Relaxed structures from a DFT study of the Σ3 (110) twist grain boundary in bcc Fe

They can include metastable forms and reference structures, such as a clean host or a free molecule. Learned potentials proposed many of the starting structures, and made any amorphous part.

One form of the boundary (Fe45, net moment 119.6 μB), relaxed in r2SCAN:
{"group": "P-1", "cell": {"a": 2.482, "b": 7.021, "c": 30.587, "alpha": 92.23, "beta": 91.58, "gamma": 90.0}, "sites": [["Fe", "1a", 0, 0, 0], ["Fe", "2i", 0.0186, 0.7563, 0.5332], ["Fe", "2i", 0.0205, 0.5109, 0.0663], ["Fe", "2i", 0.041, 0.0217, 0.1325], ["Fe", "2i", 0.0441, 0.2673, 0.5995], ["Fe", "2i", 0.0573, 0.777, 0.6657], ["Fe", "2i", 0.0614, 0.5325, 0.1976], ["Fe", "2i", 0.1301, 0.2904, 0.7336], ["Fe", "2i", 0.2253, 0.8014, 0.7997], ["Fe", "2i", 0.2661, 0.8876, 0.3343], ["Fe", "2i", 0.2949, 0.3783, 0.2665], ["Fe", "2i", 0.2963, 0.3998, 0.4006], ["Fe", "2i", 0.2966, 0.3107, 0.8675], ["Fe", "2i", 0.3087, 0.8227, 0.9337], ["Fe", "2i", 0.3153, 0.9106, 0.4668], ["Fe", "2i", 0.3321, 0.3337, 0.0001], ["Fe", "2i", 0.3494, 0.8673, 0.2003], ["Fe", "2i", 0.3498, 0.8444, 0.0663], ["Fe", "2i", 0.3525, 0.4229, 0.5332], ["Fe", "2i", 0.3746, 0.9338, 0.5995], ["Fe", "2i", 0.3787, 0.3541, 0.1326], ["Fe", "2i", 0.3961, 0.4447, 0.6657], ["Fe", "2i", 0.4169, 0.9556, 0.7309]]}

One form of the boundary (Fe45, net moment 119.5 μB), relaxed in r2SCAN:
45
Lattice="7.0215 0 0.0027 0 2.4825 0.0033 1.1757 1.6532 30.552" pbc="T T T"
Fe 4.098 0.832 1.01
Fe 6.44 1.656 1.015
Fe 1.757 2.485 1.014
Fe 0.591 0.836 3.039
Fe 2.934 1.653 3.039
Fe 5.271 2.498 3.039
Fe 4.106 0.84 5.061
Fe 6.44 1.678 5.063
Fe 1.773 2.481 5.063
Fe 0.597 0.842 7.053
Fe 2.945 1.556 7.135
Fe 5.271 2.611 7.134
Fe 6.456 1.374 9.155
Fe 4.108 2.087 9.237
Fe 1.761 2.8 9.156
Fe 2.93 1.25 11.226
Fe 0.596 2.088 11.228
Fe 5.284 2.926 11.226
Fe 6.448 1.271 13.249
Fe 4.106 2.088 13.249
Fe 1.764 2.905 13.249
Fe 2.936 1.264 15.275
Fe 0.594 2.088 15.275
Fe 5.272 2.912 15.275
Fe 6.445 1.271 17.3
Fe 4.103 2.088 17.301
Fe 1.761 2.905 17.3
Fe 2.925 1.25 19.323
Fe 7.613 2.088 19.321
Fe 5.279 2.926 19.323
Fe 4.101 2.088 21.313
Fe 6.448 1.376 21.393
Fe 1.753 2.802 21.394
Fe 2.938 1.565 23.416
Fe 5.264 2.62 23.414
Fe 7.612 3.334 23.497
Fe 6.436 1.695 25.486
Fe 1.769 2.498 25.486
Fe 4.103 3.336 25.488
Fe 2.937 1.678 27.51
Fe 5.275 2.523 27.51
Fe 7.618 3.34 27.51
Fe 6.452 1.691 29.535
Fe 1.769 2.52 29.535
Fe 4.111 3.344 29.539
